Relaxed structures: Fm-3m KBr(100) on I4/mmm Ba2ZrO4(001)

4 cells of KBr(100) on 5 of Ba2ZrO4(001), with [01-1] along [2-10]; the film is strained by +1.0% and +1.0% in the plane and +0.1% along its normal. The learned potential PET-MAD placed the film on the substrate, for up to three pairs of terminations. DFT then relaxed up to 6 Å on each side of the interface, with the rest of the substrate held and the rest of the film rigid, and the same atoms of each slab alone.

The interface (30 Ba, 24 Br, 24 K, 60 O and 15 Zr atoms), relaxed in r2SCAN+rVV10:
153
Lattice="4.1816 8.3632 0 -8.3632 4.1816 0 0 0 50.4" pbc="T T F"
O -4.193 4.186 6.657
O -0.012 4.186 6.657
O -4.193 8.367 6.657
O -0.012 8.367 6.657
O 4.17 8.367 6.657
Ba -2.087 2.093 6.776
Ba -6.269 6.275 6.776
Ba -2.087 6.275 6.776
Ba 2.094 6.275 6.776
Ba -2.087 10.457 6.776
Zr -0.003 0.002 8.722
O -4.188 2.093 8.727
O -0.007 2.093 8.727
O -6.277 4.179 8.725
Zr -4.185 4.184 8.722
O -2.095 4.179 8.725
Zr -0.003 4.184 8.722
O 2.086 4.179 8.725
O -4.188 6.275 8.727
O -0.007 6.275 8.727
Zr -4.185 8.366 8.722
O -2.095 8.36 8.725
Zr -0.003 8.366 8.722
O 2.086 8.36 8.725
O -4.188 10.457 8.727
Ba -2.094 2.091 10.73
Ba -6.276 6.273 10.73
Ba -2.094 6.273 10.73
Ba 2.088 6.273 10.73
Ba -2.094 10.454 10.73
O -0.005 0.008 10.872
O -4.187 4.19 10.872
O -0.005 4.19 10.872
O -4.187 8.371 10.872
O -0.005 8.371 10.872
O -2.091 2.091 13.335
O -6.272 6.272 13.335
O -2.091 6.272 13.335
O 2.091 6.272 13.335
O -2.091 10.454 13.335
Ba 0 0 13.471
Ba -4.182 4.182 13.471
Ba 0 4.182 13.471
Ba -4.182 8.363 13.471
Ba 0 8.363 13.471
O -4.182 2.091 15.453
Zr -2.091 2.091 15.453
O 0 2.091 15.453
O -6.272 4.182 15.453
O -2.091 4.182 15.453
O 2.091 4.182 15.453
Zr -6.272 6.272 15.453
O -4.182 6.272 15.453
Zr -2.091 6.272 15.453
O 0 6.272 15.453
Zr 2.091 6.272 15.453
O -2.091 8.363 15.453
O 2.091 8.363 15.453
O -4.182 10.454 15.453
Zr -2.091 10.454 15.453
Ba 0 0 17.436
Ba -4.182 4.182 17.436
Ba 0 4.182 17.436
Ba -4.182 8.363 17.436
Ba 0 8.363 17.436
O -2.091 2.091 17.572
O -6.272 6.272 17.572
O -2.091 6.272 17.572
O 2.091 6.272 17.572
O -2.091 10.454 17.572
O -0.021 4.164 20.024
O -4.184 4.254 20.035
O -0.02 8.344 20.031
O -8.351 4.188 20.09
O -4.15 8.347 20.095
Ba -2.069 2.083 20.173
Ba -6.262 6.263 20.182
Ba -2.107 6.285 20.171
Ba 2.1 6.28 20.184
Ba -2.116 10.44 20.182
O -0.018 10.444 22.031
O -0.002 6.293 22.123
O -6.282 8.342 22.102
Zr -8.344 4.173 22.233
O -6.262 4.206 22.191
Zr -4.181 4.156 22.162
O -2.086 4.191 22.154
Zr 0.008 4.193 22.151
Zr -4.205 8.367 22.243
Zr -0.001 8.37 22.167
O 2.106 8.366 22.209
O -4.172 10.453 22.226
O -0.008 2.098 22.251
O -4.172 6.259 22.299
O -2.109 8.344 22.285
Ba -2.064 2.102 24.124
Ba -2.099 6.191 24.088
Ba -6.279 6.284 24.148
Ba 2.017 6.31 24.15
O -4.096 3.921 24.214
O 0.006 4.382 24.204
O 0.034 8.475 24.229
Ba -2.003 10.415 24.159
O -8.251 4.2 24.332
O -4.442 8.367 24.321
K -7.759 4.151 27.1
K -5.307 8.405 27.157
Br -4.457 5.353 27.346
Br -0.391 3.009 27.353
Br 1.784 7.263 27.439
Br -2.3 9.409 27.435
K -3.54 2.163 27.453
K -1.211 6.186 27.603
K -0.267 3.089 30.613
Br -7.609 4.162 30.584
K -4.515 5.25 30.612
Br -5.523 8.376 30.58
Br -3.44 2.1 30.66
Br -1.335 6.257 30.718
K 1.828 7.32 30.662
K -2.404 9.417 30.663
K -3.432 2.088 33.903
Br -0.296 3.134 33.903
K -7.614 4.179 33.903
Br -4.477 5.225 33.903
K -1.341 6.27 33.903
Br 1.795 7.316 33.903
K -5.523 8.361 33.903
Br -2.386 9.406 33.903
Br -3.432 2.088 37.178
K -0.296 3.134 37.178
Br -7.614 4.179 37.178
K -4.477 5.225 37.178
Br -1.341 6.27 37.178
K 1.795 7.316 37.178
Br -5.523 8.361 37.178
K -2.386 9.406 37.178
Br -0.301 3.133 40.447
Br -4.482 5.224 40.447
Br 1.79 7.315 40.447
Br -2.392 9.406 40.447
K -3.42 2.097 40.458
K -7.602 4.188 40.458
K -1.329 6.278 40.458
K -5.511 8.369 40.458
Br -3.432 2.087 43.728
K -0.295 3.134 43.709
Br -7.614 4.178 43.728
K -4.477 5.225 43.709
Br -1.341 6.269 43.728
K 1.796 7.316 43.709
Br -5.523 8.36 43.728
K -2.386 9.406 43.709

The strained slab of Fm-3m KBr(100) alone (24 Br and 24 K atoms), relaxed in r2SCAN+rVV10:
48
Lattice="4.1816 8.3632 0 -8.3632 4.1816 0 0 0 30.24" pbc="T T F"
Br -0.29 3.147 6.933
Br -4.476 5.231 6.934
Br 1.798 7.329 6.934
Br -2.386 9.415 6.936
K -3.43 2.096 6.963
K -7.612 4.188 6.97
K -1.334 6.273 6.967
K -5.516 8.366 6.963
Br -3.43 2.096 10.216
K -0.292 3.139 10.2
Br -7.615 4.188 10.217
K -4.478 5.229 10.201
Br -1.343 6.279 10.216
K 1.798 7.321 10.201
Br -5.523 8.368 10.217
K -2.386 9.414 10.202
K -3.432 2.094 13.482
Br -0.296 3.14 13.482
K -7.614 4.185 13.482
Br -4.478 5.231 13.482
K -1.341 6.276 13.482
Br 1.795 7.321 13.482
K -5.523 8.367 13.482
Br -2.387 9.412 13.482
Br -3.432 2.094 16.757
K -0.296 3.14 16.757
Br -7.614 4.185 16.757
K -4.478 5.231 16.757
Br -1.341 6.276 16.757
K 1.795 7.321 16.757
Br -5.523 8.367 16.757
K -2.387 9.412 16.757
K -3.421 2.103 20.037
Br -0.301 3.139 20.026
K -7.602 4.193 20.037
Br -4.483 5.23 20.026
K -1.33 6.284 20.037
Br 1.79 7.321 20.026
K -5.511 8.375 20.037
Br -2.392 9.411 20.026
Br -3.433 2.093 23.307
K -0.296 3.14 23.288
Br -7.614 4.184 23.307
K -4.477 5.231 23.288
Br -1.342 6.275 23.307
K 1.795 7.322 23.288
Br -5.523 8.366 23.307
K -2.386 9.412 23.288
